Relaxed structures from a DFT study of an adlayer of atomic Ti on Al-terminated Al3Ti(110)

They can include metastable forms and reference structures, such as a clean host or a free molecule. Learned potentials proposed many of the starting structures, and made any amorphous part.

A slab (66 Al and 19 Ti atoms, net moment 1.4 μB), relaxed in rev-vdW-DF2 with the first 48 atoms held:
85
Lattice="10.842 0 0 -2.7105 12.9145 0 0 0 25" pbc="T T F"
Al 1.355 2.152 6
Al 4.066 2.152 6
Al 6.776 2.152 6
Al 9.487 2.152 6
Al -1.355 6.457 6
Al 1.355 6.457 6
Al 4.066 6.457 6
Al 6.776 6.457 6
Al -1.355 10.762 6
Al 1.355 10.762 6
Al 4.066 10.762 6
Al 6.776 10.762 6
Al 0 0 7.355
Ti 2.711 0 7.355
Al 5.421 0 7.355
Ti 8.132 0 7.355
Ti 0 4.305 7.355
Al 2.71 4.305 7.355
Ti 5.421 4.305 7.355
Al 8.132 4.305 7.355
Al 0 8.61 7.355
Ti 2.711 8.61 7.355
Al 5.421 8.61 7.355
Ti 8.131 8.61 7.355
Al 1.355 2.152 8.71
Al 4.066 2.152 8.71
Al 6.776 2.152 8.71
Al 9.487 2.152 8.71
Al -1.355 6.457 8.71
Al 1.355 6.457 8.71
Al 4.066 6.457 8.71
Al 6.776 6.457 8.71
Al -1.355 10.762 8.71
Al 1.355 10.762 8.71
Al 4.066 10.762 8.71
Al 6.776 10.762 8.71
Ti 0 0 10.066
Al 2.711 0 10.066
Ti 5.421 0 10.066
Al 8.132 0 10.066
Al 0 4.305 10.066
Ti 2.71 4.305 10.066
Al 5.421 4.305 10.066
Ti 8.132 4.305 10.066
Ti 0 8.61 10.066
Al 2.711 8.61 10.066
Ti 5.421 8.61 10.066
Al 8.131 8.61 10.066
Al 6.78 2.149 11.404
Al 9.483 2.149 11.404
Al 1.354 2.178 11.415
Al 4.066 2.177 11.415
Al -1.356 6.457 11.404
Al 1.355 6.457 11.402
Al 4.066 6.458 11.404
Al 6.776 6.457 11.408
Al -1.356 10.737 11.415
Al 1.356 10.737 11.415
Al 4.07 10.766 11.403
Al 6.773 10.765 11.404
Ti 2.711 0 12.666
Ti 8.133 0 12.791
Ti -0.003 4.308 12.78
Ti 5.423 4.307 12.779
Ti 2.712 8.607 12.78
Ti 8.128 8.607 12.78
Al 2.71 4.33 12.936
Al -0.001 8.585 12.936
Al 0.01 0 12.983
Al 5.412 0.001 12.981
Al 8.131 4.322 12.965
Al 5.42 8.593 12.965
Al 1.349 2.232 14.127
Al 4.072 2.231 14.128
Al 6.785 2.16 14.058
Al 9.477 2.16 14.058
Al 4.064 6.449 14.062
Al -1.355 6.465 14.062
Al 1.355 6.458 14.061
Al 6.776 6.457 14.064
Al -1.362 10.683 14.127
Al 1.362 10.683 14.127
Al 4.075 10.755 14.057
Al 6.766 10.754 14.059
Ti 2.709 0 15.061

A slab (66 Al and 19 Ti atoms, net moment 1 μB), relaxed in rev-vdW-DF2 with the first 48 atoms held:
85
Lattice="10.842 0 0 -2.7105 12.9145 0 0 0 25" pbc="T T F"
Al 1.355 2.152 6
Al 4.066 2.152 6
Al 6.776 2.152 6
Al 9.487 2.152 6
Al -1.355 6.457 6
Al 1.355 6.457 6
Al 4.066 6.457 6
Al 6.776 6.457 6
Al -1.355 10.762 6
Al 1.355 10.762 6
Al 4.066 10.762 6
Al 6.776 10.762 6
Al 0 0 7.355
Ti 2.711 0 7.355
Al 5.421 0 7.355
Ti 8.132 0 7.355
Ti 0 4.305 7.355
Al 2.71 4.305 7.355
Ti 5.421 4.305 7.355
Al 8.132 4.305 7.355
Al 0 8.61 7.355
Ti 2.711 8.61 7.355
Al 5.421 8.61 7.355
Ti 8.131 8.61 7.355
Al 1.355 2.152 8.71
Al 4.066 2.152 8.71
Al 6.776 2.152 8.71
Al 9.487 2.152 8.71
Al -1.355 6.457 8.71
Al 1.355 6.457 8.71
Al 4.066 6.457 8.71
Al 6.776 6.457 8.71
Al -1.355 10.762 8.71
Al 1.355 10.762 8.71
Al 4.066 10.762 8.71
Al 6.776 10.762 8.71
Ti 0 0 10.066
Al 2.711 0 10.066
Ti 5.421 0 10.066
Al 8.132 0 10.066
Al 0 4.305 10.066
Ti 2.71 4.305 10.066
Al 5.421 4.305 10.066
Ti 8.132 4.305 10.066
Ti 0 8.61 10.066
Al 2.711 8.61 10.066
Ti 5.421 8.61 10.066
Al 8.131 8.61 10.066
Al 1.359 2.177 11.425
Al 4.066 2.151 11.405
Al 6.772 2.153 11.403
Al 9.476 2.174 11.423
Al 1.352 6.459 11.406
Al 4.063 6.458 11.412
Al 6.775 6.453 11.406
Al 9.484 6.458 11.4
Al -1.35 10.739 11.424
Al 6.766 10.739 11.424
Al 1.354 10.764 11.403
Al 4.061 10.761 11.405
Al 10.835 -0.001 12.673
Ti 8.147 0.002 12.833
Ti -0.008 4.325 12.766
Ti 5.413 4.306 12.784
Ti 2.703 8.609 12.784
Ti 8.125 8.589 12.766
Ti -0.03 12.912 12.834
Al 5.414 0 12.966
Al 2.696 4.305 12.969
Al 8.13 4.304 12.968
Al -0.013 8.61 12.968
Al 5.421 8.61 12.968
Al 4.06 2.167 14.049
Al 6.762 2.168 14.049
Al 1.353 10.746 14.049
Al 4.055 10.747 14.049
Al 1.325 2.141 14.116
Al 9.502 2.142 14.113
Al 1.354 6.456 14.059
Al 4.058 6.457 14.066
Al 6.762 6.458 14.059
Al 9.479 6.457 14.054
Al -1.388 10.773 14.113
Al 6.79 10.773 14.116
Ti 10.834 0 15.218

A slab (66 Al and 22 Ti atoms, net moment 3.8 μB), relaxed in rev-vdW-DF2 with the first 48 atoms held:
88
Lattice="10.842 0 0 -2.7105 12.9145 0 0 0 25" pbc="T T F"
Al 1.355 2.152 6
Al 4.066 2.152 6
Al 6.776 2.152 6
Al 9.487 2.152 6
Al -1.355 6.457 6
Al 1.355 6.457 6
Al 4.066 6.457 6
Al 6.776 6.457 6
Al -1.355 10.762 6
Al 1.355 10.762 6
Al 4.066 10.762 6
Al 6.776 10.762 6
Al 0 0 7.355
Ti 2.711 0 7.355
Al 5.421 0 7.355
Ti 8.132 0 7.355
Ti 0 4.305 7.355
Al 2.71 4.305 7.355
Ti 5.421 4.305 7.355
Al 8.132 4.305 7.355
Al 0 8.61 7.355
Ti 2.711 8.61 7.355
Al 5.421 8.61 7.355
Ti 8.131 8.61 7.355
Al 1.355 2.152 8.71
Al 4.066 2.152 8.71
Al 6.776 2.152 8.71
Al 9.487 2.152 8.71
Al -1.355 6.457 8.71
Al 1.355 6.457 8.71
Al 4.066 6.457 8.71
Al 6.776 6.457 8.71
Al -1.355 10.762 8.71
Al 1.355 10.762 8.71
Al 4.066 10.762 8.71
Al 6.776 10.762 8.71
Ti 0 0 10.066
Al 2.711 0 10.066
Ti 5.421 0 10.066
Al 8.132 0 10.066
Al 0 4.305 10.066
Ti 2.71 4.305 10.066
Al 5.421 4.305 10.066
Ti 8.132 4.305 10.066
Ti 0 8.61 10.066
Al 2.711 8.61 10.066
Ti 5.421 8.61 10.066
Al 8.131 8.61 10.066
Al 1.369 2.182 11.436
Al 4.064 2.181 11.429
Al 6.789 2.182 11.436
Al 9.486 2.181 11.43
Al 1.35 6.458 11.405
Al 4.061 6.457 11.404
Al 6.772 6.457 11.405
Al 9.482 6.457 11.404
Al -1.342 10.732 11.436
Al 1.354 10.734 11.429
Al 4.079 10.733 11.436
Al 6.775 10.733 11.429
Al 0.034 0 12.707
Ti 2.751 0 12.724
Al 5.455 0 12.707
Ti 8.172 0 12.723
Ti -0.008 4.315 12.772
Ti 5.413 4.315 12.773
Ti 2.703 8.599 12.772
Ti 8.124 8.599 12.772
Al 2.699 4.287 12.977
Al 8.12 4.286 12.977
Al -0.011 8.628 12.977
Al 5.41 8.628 12.977
Al 1.346 6.457 14.061
Al 4.056 6.458 14.061
Al 6.767 6.458 14.061
Al 9.477 6.457 14.061
Al 1.309 2.123 14.175
Al 6.729 2.124 14.176
Al 4.056 2.164 14.17
Al 9.477 2.163 14.171
Al 1.345 10.749 14.172
Al -1.402 10.792 14.173
Al 4.018 10.791 14.173
Al 6.766 10.75 14.172
Ti 5.264 0 15.342
Ti 10.688 0 15.341
Ti 2.732 0 15.366
Ti 8.152 0 15.367

A slab (66 Al and 22 Ti atoms, net moment 6 μB), relaxed in rev-vdW-DF2 with the first 48 atoms held:
88
Lattice="10.842 0 0 -2.7105 12.9145 0 0 0 25" pbc="T T F"
Al 1.355 2.152 6
Al 4.066 2.152 6
Al 6.776 2.152 6
Al 9.487 2.152 6
Al -1.355 6.457 6
Al 1.355 6.457 6
Al 4.066 6.457 6
Al 6.776 6.457 6
Al -1.355 10.762 6
Al 1.355 10.762 6
Al 4.066 10.762 6
Al 6.776 10.762 6
Al 0 0 7.355
Ti 2.711 0 7.355
Al 5.421 0 7.355
Ti 8.132 0 7.355
Ti 0 4.305 7.355
Al 2.71 4.305 7.355
Ti 5.421 4.305 7.355
Al 8.132 4.305 7.355
Al 0 8.61 7.355
Ti 2.711 8.61 7.355
Al 5.421 8.61 7.355
Ti 8.131 8.61 7.355
Al 1.355 2.152 8.71
Al 4.066 2.152 8.71
Al 6.776 2.152 8.71
Al 9.487 2.152 8.71
Al -1.355 6.457 8.71
Al 1.355 6.457 8.71
Al 4.066 6.457 8.71
Al 6.776 6.457 8.71
Al -1.355 10.762 8.71
Al 1.355 10.762 8.71
Al 4.066 10.762 8.71
Al 6.776 10.762 8.71
Ti 0 0 10.066
Al 2.711 0 10.066
Ti 5.421 0 10.066
Al 8.132 0 10.066
Al 0 4.305 10.066
Ti 2.71 4.305 10.066
Al 5.421 4.305 10.066
Ti 8.132 4.305 10.066
Ti 0 8.61 10.066
Al 2.711 8.61 10.066
Ti 5.421 8.61 10.066
Al 8.131 8.61 10.066
Al 4.079 2.146 11.427
Al 1.355 2.152 11.406
Al 6.776 2.152 11.383
Al 9.473 2.159 11.427
Al -1.349 6.469 11.426
Al 1.361 6.489 11.44
Al 4.086 6.481 11.426
Al 6.785 6.45 11.395
Al -1.361 10.731 11.44
Al 6.756 10.738 11.426
Al 1.348 10.75 11.426
Al 4.056 10.769 11.395
Ti 2.66 0.01 12.738
Ti 0.049 4.295 12.737
Al 2.755 4.32 12.704
Al 8.085 12.899 12.704
Ti 8.107 0.004 12.786
Ti 5.444 4.301 12.786
Ti 2.714 8.629 12.772
Ti 8.127 8.591 12.772
Al 8.165 4.306 12.984
Al 0 8.61 12.959
Al 5.421 8.61 12.995
Al 2.676 12.913 12.984
Al 6.776 2.152 14.029
Al 6.762 6.463 14.043
Al 4.079 10.756 14.043
Al 9.49 2.049 14.146
Al 4.061 2.256 14.146
Al 4.039 6.41 14.108
Al 9.466 6.529 14.138
Al 1.375 10.691 14.138
Al 6.802 10.809 14.108
Al 1.355 2.152 14.177
Al 1.355 6.479 14.214
Al -1.357 10.741 14.214
Ti 2.799 0.013 15.29
Ti -0.09 4.292 15.29
Ti 2.545 4.309 15.317
Ti -2.546 12.91 15.317

A slab (66 Al and 24 Ti atoms, net moment 6.8 μB), relaxed in rev-vdW-DF2 with the first 48 atoms held:
90
Lattice="10.842 0 0 -2.7105 12.9145 0 0 0 25" pbc="T T F"
Al 1.355 2.152 6
Al 4.066 2.152 6
Al 6.776 2.152 6
Al 9.487 2.152 6
Al -1.355 6.457 6
Al 1.355 6.457 6
Al 4.066 6.457 6
Al 6.776 6.457 6
Al -1.355 10.762 6
Al 1.355 10.762 6
Al 4.066 10.762 6
Al 6.776 10.762 6
Al 0 0 7.355
Ti 2.711 0 7.355
Al 5.421 0 7.355
Ti 8.132 0 7.355
Ti 0 4.305 7.355
Al 2.71 4.305 7.355
Ti 5.421 4.305 7.355
Al 8.132 4.305 7.355
Al 0 8.61 7.355
Ti 2.711 8.61 7.355
Al 5.421 8.61 7.355
Ti 8.131 8.61 7.355
Al 1.355 2.152 8.71
Al 4.066 2.152 8.71
Al 6.776 2.152 8.71
Al 9.487 2.152 8.71
Al -1.355 6.457 8.71
Al 1.355 6.457 8.71
Al 4.066 6.457 8.71
Al 6.776 6.457 8.71
Al -1.355 10.762 8.71
Al 1.355 10.762 8.71
Al 4.066 10.762 8.71
Al 6.776 10.762 8.71
Ti 0 0 10.066
Al 2.711 0 10.066
Ti 5.421 0 10.066
Al 8.132 0 10.066
Al 0 4.305 10.066
Ti 2.71 4.305 10.066
Al 5.421 4.305 10.066
Ti 8.132 4.305 10.066
Ti 0 8.61 10.066
Al 2.711 8.61 10.066
Ti 5.421 8.61 10.066
Al 8.131 8.61 10.066
Al 1.368 2.18 11.434
Al 4.067 2.165 11.406
Al 6.789 2.152 11.413
Al 9.5 2.158 11.416
Al -1.348 6.48 11.426
Al 1.351 6.457 11.395
Al 4.059 6.468 11.429
Al 6.768 6.489 11.444
Al -1.348 10.738 11.439
Al 1.35 10.734 11.433
Al 4.076 10.731 11.44
Al 6.77 10.736 11.427
Ti 2.747 0.01 12.735
Ti 8.164 0.014 12.736
Ti 5.45 4.287 12.747
Al 8.157 4.311 12.713
Al -2.682 12.904 12.71
Al 2.736 12.897 12.716
Ti -0.002 4.309 12.781
Ti 2.689 8.599 12.783
Ti 8.11 8.622 12.775
Al 2.707 4.295 12.981
Al -0.035 8.629 13.006
Al 5.402 8.633 12.99
Al 1.314 6.458 14.047
Al 4.011 2.104 14.126
Al 9.431 6.405 14.11
Al 4.017 6.528 14.138
Al 1.28 2.121 14.177
Al 6.702 2.119 14.179
Al 9.43 2.193 14.153
Al 6.747 6.469 14.217
Al -1.422 10.793 14.19
Al 1.325 10.758 14.178
Al 4.001 10.808 14.188
Al 6.736 10.771 14.174
Ti 10.653 0.012 15.345
Ti 5.296 4.292 15.321
Ti 7.896 4.277 15.321
Ti 5.227 0.002 15.357
Ti 8.128 0.06 15.4
Ti -0.013 12.912 15.4

A slab (66 Al and 24 Ti atoms, net moment 4.2 μB), relaxed in rev-vdW-DF2 with the first 48 atoms held:
90
Lattice="10.842 0 0 -2.7105 12.9145 0 0 0 25" pbc="T T F"
Al 1.355 2.152 6
Al 4.066 2.152 6
Al 6.776 2.152 6
Al 9.487 2.152 6
Al -1.355 6.457 6
Al 1.355 6.457 6
Al 4.066 6.457 6
Al 6.776 6.457 6
Al -1.355 10.762 6
Al 1.355 10.762 6
Al 4.066 10.762 6
Al 6.776 10.762 6
Al 0 0 7.355
Ti 2.711 0 7.355
Al 5.421 0 7.355
Ti 8.132 0 7.355
Ti 0 4.305 7.355
Al 2.71 4.305 7.355
Ti 5.421 4.305 7.355
Al 8.132 4.305 7.355
Al 0 8.61 7.355
Ti 2.711 8.61 7.355
Al 5.421 8.61 7.355
Ti 8.131 8.61 7.355
Al 1.355 2.152 8.71
Al 4.066 2.152 8.71
Al 6.776 2.152 8.71
Al 9.487 2.152 8.71
Al -1.355 6.457 8.71
Al 1.355 6.457 8.71
Al 4.066 6.457 8.71
Al 6.776 6.457 8.71
Al -1.355 10.762 8.71
Al 1.355 10.762 8.71
Al 4.066 10.762 8.71
Al 6.776 10.762 8.71
Ti 0 0 10.066
Al 2.711 0 10.066
Ti 5.421 0 10.066
Al 8.132 0 10.066
Al 0 4.305 10.066
Ti 2.71 4.305 10.066
Al 5.421 4.305 10.066
Ti 8.132 4.305 10.066
Ti 0 8.61 10.066
Al 2.711 8.61 10.066
Ti 5.421 8.61 10.066
Al 8.131 8.61 10.066
Al 1.35 2.125 11.45
Al 4.072 2.133 11.414
Al 6.768 2.134 11.416
Al -1.355 6.457 11.408
Al 1.361 6.464 11.426
Al 4.067 6.457 11.418
Al 6.772 6.451 11.426
Al 1.365 10.78 11.416
Al 4.061 10.782 11.414
Al 6.783 10.789 11.45
Al 9.491 2.126 11.452
Al -1.358 10.789 11.452
Al 2.719 4.303 12.711
Al 8.117 4.301 12.718
Al 0.017 8.614 12.718
Al 5.415 8.611 12.711
Ti 8.13 0.002 12.773
Ti -0.004 4.318 12.765
Ti 5.418 4.293 12.783
Ti 2.716 8.622 12.783
Ti 8.138 8.597 12.765
Ti 0.004 12.913 12.773
Al 0.001 0 13.016
Al 5.422 0 13.03
Al 4.029 2.202 14.083
Al 6.811 2.203 14.095
Al -1.353 6.457 14.128
Al 4.067 6.457 14.111
Al 1.324 10.712 14.095
Al 4.106 10.712 14.083
Al 1.362 2.147 14.213
Al 9.48 2.16 14.216
Al 6.786 6.4 14.166
Al 1.349 6.514 14.166
Al -1.345 10.754 14.216
Al 6.772 10.767 14.213
Ti 2.51 4.332 15.309
Ti 8.31 4.33 15.327
Ti -0.174 8.584 15.326
Ti 5.625 8.582 15.309
Ti 0.026 4.409 15.526
Ti 8.107 8.505 15.526

A slab (66 Al and 24 Ti atoms, net moment 5.2 μB), relaxed in rev-vdW-DF2 with the first 48 atoms held:
90
Lattice="10.842 0 0 -2.7105 12.9145 0 0 0 25" pbc="T T F"
Al 1.355 2.152 6
Al 4.066 2.152 6
Al 6.776 2.152 6
Al 9.487 2.152 6
Al -1.355 6.457 6
Al 1.355 6.457 6
Al 4.066 6.457 6
Al 6.776 6.457 6
Al -1.355 10.762 6
Al 1.355 10.762 6
Al 4.066 10.762 6
Al 6.776 10.762 6
Al 0 0 7.355
Ti 2.711 0 7.355
Al 5.421 0 7.355
Ti 8.132 0 7.355
Ti 0 4.305 7.355
Al 2.71 4.305 7.355
Ti 5.421 4.305 7.355
Al 8.132 4.305 7.355
Al 0 8.61 7.355
Ti 2.711 8.61 7.355
Al 5.421 8.61 7.355
Ti 8.131 8.61 7.355
Al 1.355 2.152 8.71
Al 4.066 2.152 8.71
Al 6.776 2.152 8.71
Al 9.487 2.152 8.71
Al -1.355 6.457 8.71
Al 1.355 6.457 8.71
Al 4.066 6.457 8.71
Al 6.776 6.457 8.71
Al -1.355 10.762 8.71
Al 1.355 10.762 8.71
Al 4.066 10.762 8.71
Al 6.776 10.762 8.71
Ti 0 0 10.066
Al 2.711 0 10.066
Ti 5.421 0 10.066
Al 8.132 0 10.066
Al 0 4.305 10.066
Ti 2.71 4.305 10.066
Al 5.421 4.305 10.066
Ti 8.132 4.305 10.066
Ti 0 8.61 10.066
Al 2.711 8.61 10.066
Ti 5.421 8.61 10.066
Al 8.131 8.61 10.066
Al 4.077 2.132 11.416
Al 6.769 2.135 11.414
Al 4.068 6.444 11.422
Al 6.774 6.444 11.422
Al -1.349 6.468 11.401
Al 1.346 6.467 11.398
Al -1.354 10.772 11.418
Al 1.352 10.772 11.416
Al 4.055 10.796 11.436
Al 6.784 10.798 11.434
Al 1.351 2.127 11.452
Al 9.487 2.13 11.451
Al 2.725 4.305 12.719
Al 8.117 4.305 12.72
Ti 2.708 8.599 12.722
Al 5.417 8.623 12.694
Ti 8.124 8.602 12.729
Ti 0 4.317 12.771
Ti 5.421 4.311 12.791
Ti 0.003 12.897 12.774
Ti 5.418 12.905 12.775
Al 5.432 0.023 13.001
Al 10.832 0.027 12.984
Al -0.002 8.615 13.001
Al 4.033 2.209 14.088
Al 6.81 2.204 14.086
Al -1.345 6.403 14.115
Al 1.346 6.397 14.106
Al -1.35 10.837 14.127
Al 1.348 10.837 14.125
Al 1.365 2.128 14.221
Al 9.479 2.123 14.221
Al 6.794 6.445 14.178
Al 4.053 6.453 14.183
Al 4.074 10.723 14.199
Al 6.769 10.736 14.194
Ti 2.566 8.571 15.244
Ti 2.503 4.314 15.321
Ti 8.346 4.312 15.324
Ti 5.448 8.588 15.31
Ti 8.255 8.576 15.266
Ti 0 4.309 15.558

A slab (66 Al and 24 Ti atoms, net moment 6 μB), relaxed in rev-vdW-DF2 with the first 48 atoms held:
90
Lattice="10.842 0 0 -2.7105 12.9145 0 0 0 25" pbc="T T F"
Al 1.355 2.152 6
Al 4.066 2.152 6
Al 6.776 2.152 6
Al 9.487 2.152 6
Al -1.355 6.457 6
Al 1.355 6.457 6
Al 4.066 6.457 6
Al 6.776 6.457 6
Al -1.355 10.762 6
Al 1.355 10.762 6
Al 4.066 10.762 6
Al 6.776 10.762 6
Al 0 0 7.355
Ti 2.711 0 7.355
Al 5.421 0 7.355
Ti 8.132 0 7.355
Ti 0 4.305 7.355
Al 2.71 4.305 7.355
Ti 5.421 4.305 7.355
Al 8.132 4.305 7.355
Al 0 8.61 7.355
Ti 2.711 8.61 7.355
Al 5.421 8.61 7.355
Ti 8.131 8.61 7.355
Al 1.355 2.152 8.71
Al 4.066 2.152 8.71
Al 6.776 2.152 8.71
Al 9.487 2.152 8.71
Al -1.355 6.457 8.71
Al 1.355 6.457 8.71
Al 4.066 6.457 8.71
Al 6.776 6.457 8.71
Al -1.355 10.762 8.71
Al 1.355 10.762 8.71
Al 4.066 10.762 8.71
Al 6.776 10.762 8.71
Ti 0 0 10.066
Al 2.711 0 10.066
Ti 5.421 0 10.066
Al 8.132 0 10.066
Al 0 4.305 10.066
Ti 2.71 4.305 10.066
Al 5.421 4.305 10.066
Ti 8.132 4.305 10.066
Ti 0 8.61 10.066
Al 2.711 8.61 10.066
Ti 5.421 8.61 10.066
Al 8.131 8.61 10.066
Al 6.779 2.15 11.395
Al 1.336 2.154 11.414
Al 4.077 2.154 11.416
Al 9.475 2.153 11.398
Al 1.359 6.448 11.423
Al 6.789 6.434 11.441
Al 9.486 6.431 11.434
Al 4.075 6.451 11.412
Al -1.36 10.768 11.4
Al 1.371 10.768 11.409
Al 4.066 10.788 11.43
Al 6.782 10.789 11.437
Al 2.706 4.305 12.726
Al 0.028 8.597 12.713
Ti 2.744 8.609 12.745
Al 5.455 8.619 12.712
Ti 8.171 8.631 12.741
Ti -0.008 12.903 12.704
Ti 8.121 0.007 12.785
Ti 0.013 4.296 12.811
Ti 5.401 4.298 12.805
Al 8.124 4.354 12.984
Al 2.698 12.895 13.007
Al 8.117 12.906 12.993
Al 6.788 2.158 14.043
Al 9.46 2.156 14.044
Al 1.341 2.216 14.148
Al -1.379 10.734 14.14
Al 4.071 2.226 14.154
Al 4.053 6.437 14.153
Al 1.314 6.469 14.19
Al 6.742 6.5 14.182
Al 9.472 6.467 14.181
Al 1.332 10.672 14.165
Al 4.063 10.739 14.176
Al 6.721 10.727 14.189
Ti 2.718 0.009 15.136
Ti 2.686 4.329 15.305
Ti -0.152 8.63 15.349
Ti 2.738 8.528 15.419
Ti 5.278 8.598 15.351
Ti 8.149 8.611 15.41

A slab (66 Al and 26 Ti atoms, net moment 6.3 μB), relaxed in rev-vdW-DF2 with the first 48 atoms held:
92
Lattice="10.842 0 0 -2.7105 12.9145 0 0 0 25" pbc="T T F"
Al 1.355 2.152 6
Al 4.066 2.152 6
Al 6.776 2.152 6
Al 9.487 2.152 6
Al -1.355 6.457 6
Al 1.355 6.457 6
Al 4.066 6.457 6
Al 6.776 6.457 6
Al -1.355 10.762 6
Al 1.355 10.762 6
Al 4.066 10.762 6
Al 6.776 10.762 6
Al 0 0 7.355
Ti 2.711 0 7.355
Al 5.421 0 7.355
Ti 8.132 0 7.355
Ti 0 4.305 7.355
Al 2.71 4.305 7.355
Ti 5.421 4.305 7.355
Al 8.132 4.305 7.355
Al 0 8.61 7.355
Ti 2.711 8.61 7.355
Al 5.421 8.61 7.355
Ti 8.131 8.61 7.355
Al 1.355 2.152 8.71
Al 4.066 2.152 8.71
Al 6.776 2.152 8.71
Al 9.487 2.152 8.71
Al -1.355 6.457 8.71
Al 1.355 6.457 8.71
Al 4.066 6.457 8.71
Al 6.776 6.457 8.71
Al -1.355 10.762 8.71
Al 1.355 10.762 8.71
Al 4.066 10.762 8.71
Al 6.776 10.762 8.71
Ti 0 0 10.066
Al 2.711 0 10.066
Ti 5.421 0 10.066
Al 8.132 0 10.066
Al 0 4.305 10.066
Ti 2.71 4.305 10.066
Al 5.421 4.305 10.066
Ti 8.132 4.305 10.066
Ti 0 8.61 10.066
Al 2.711 8.61 10.066
Ti 5.421 8.61 10.066
Al 8.131 8.61 10.066
Al 1.346 2.119 11.445
Al 4.074 2.119 11.446
Al 6.768 2.119 11.445
Al 9.495 2.119 11.446
Al -1.355 6.457 11.398
Al 1.355 6.457 11.399
Al 4.066 6.457 11.398
Al 6.776 6.457 11.399
Al -1.364 10.796 11.446
Al 1.364 10.796 11.445
Al 4.057 10.796 11.447
Al 6.785 10.796 11.445
Al 2.709 4.279 12.697
Al 8.13 4.278 12.697
Al 0.001 8.636 12.697
Al 5.422 8.636 12.697
Ti 2.711 0 12.806
Ti 8.132 0 12.806
Ti -0.001 4.333 12.762
Ti 5.42 4.333 12.762
Ti 2.711 8.582 12.762
Ti 8.133 8.582 12.762
Al 0 0 13.052
Al 5.421 0 13.053
Al -1.355 6.457 14.113
Al 1.355 6.457 14.116
Al 4.066 6.458 14.114
Al 6.778 6.456 14.116
Al 1.368 2.208 14.201
Al 4.055 2.205 14.201
Al 6.789 2.209 14.201
Al 9.476 2.205 14.2
Al -1.344 10.709 14.201
Al 1.343 10.706 14.201
Al 4.078 10.708 14.201
Al 6.765 10.706 14.201
Ti 2.715 4.356 15.32
Ti 8.141 4.355 15.32
Ti -0.007 8.559 15.32
Ti 5.422 8.559 15.32
Ti -0.002 4.428 15.462
Ti 5.42 4.427 15.458
Ti 2.712 8.487 15.458
Ti 8.133 8.486 15.463

A slab (66 Al and 26 Ti atoms, net moment 1.5 μB), relaxed in rev-vdW-DF2 with the first 48 atoms held:
92
Lattice="10.842 0 0 -2.7105 12.9145 0 0 0 25" pbc="T T F"
Al 1.355 2.152 6
Al 4.066 2.152 6
Al 6.776 2.152 6
Al 9.487 2.152 6
Al -1.355 6.457 6
Al 1.355 6.457 6
Al 4.066 6.457 6
Al 6.776 6.457 6
Al -1.355 10.762 6
Al 1.355 10.762 6
Al 4.066 10.762 6
Al 6.776 10.762 6
Al 0 0 7.355
Ti 2.711 0 7.355
Al 5.421 0 7.355
Ti 8.132 0 7.355
Ti 0 4.305 7.355
Al 2.71 4.305 7.355
Ti 5.421 4.305 7.355
Al 8.132 4.305 7.355
Al 0 8.61 7.355
Ti 2.711 8.61 7.355
Al 5.421 8.61 7.355
Ti 8.131 8.61 7.355
Al 1.355 2.152 8.71
Al 4.066 2.152 8.71
Al 6.776 2.152 8.71
Al 9.487 2.152 8.71
Al -1.355 6.457 8.71
Al 1.355 6.457 8.71
Al 4.066 6.457 8.71
Al 6.776 6.457 8.71
Al -1.355 10.762 8.71
Al 1.355 10.762 8.71
Al 4.066 10.762 8.71
Al 6.776 10.762 8.71
Ti 0 0 10.066
Al 2.711 0 10.066
Ti 5.421 0 10.066
Al 8.132 0 10.066
Al 0 4.305 10.066
Ti 2.71 4.305 10.066
Al 5.421 4.305 10.066
Ti 8.132 4.305 10.066
Ti 0 8.61 10.066
Al 2.711 8.61 10.066
Ti 5.421 8.61 10.066
Al 8.131 8.61 10.066
Al 1.339 2.121 11.445
Al 4.066 2.123 11.433
Al 6.768 2.127 11.439
Al -1.341 6.466 11.399
Al 4.057 6.46 11.351
Al 6.773 6.456 11.373
Al -1.349 10.77 11.431
Al 1.359 10.765 11.401
Al 4.056 10.786 11.421
Al 9.492 2.127 11.454
Al 1.359 6.485 11.465
Al 6.782 10.796 11.465
Al 2.695 4.278 12.685
Ti 5.412 4.304 12.723
Al 8.127 4.281 12.709
Al 5.424 8.637 12.715
Ti 8.132 8.587 12.736
Ti 8.124 0.007 12.802
Ti -0.004 4.327 12.784
Ti 2.734 8.618 12.806
Ti -0.012 12.901 12.799
Al 5.42 0.043 13.015
Al 10.826 0.01 13.026
Al 0.015 8.597 12.978
Al 4.076 6.407 13.943
Al 6.777 6.419 14.025
Al -1.333 6.41 14.117
Al 4.077 10.744 14.101
Al -1.364 10.78 14.124
Al 1.353 10.767 14.06
Al 1.361 2.17 14.199
Al 4.047 2.18 14.171
Al 6.785 2.222 14.195
Al 9.458 2.188 14.222
Al 1.414 6.488 14.291
Al 6.748 10.71 14.254
Ti 2.743 4.352 15.326
Ti 8.087 8.411 15.338
Ti 8.114 4.437 15.367
Ti 5.323 8.445 15.39
Ti -0.014 4.357 15.476
Ti 5.351 4.516 15.548
Ti 3.687 6.486 16.51
Ti 6.539 6.529 16.714
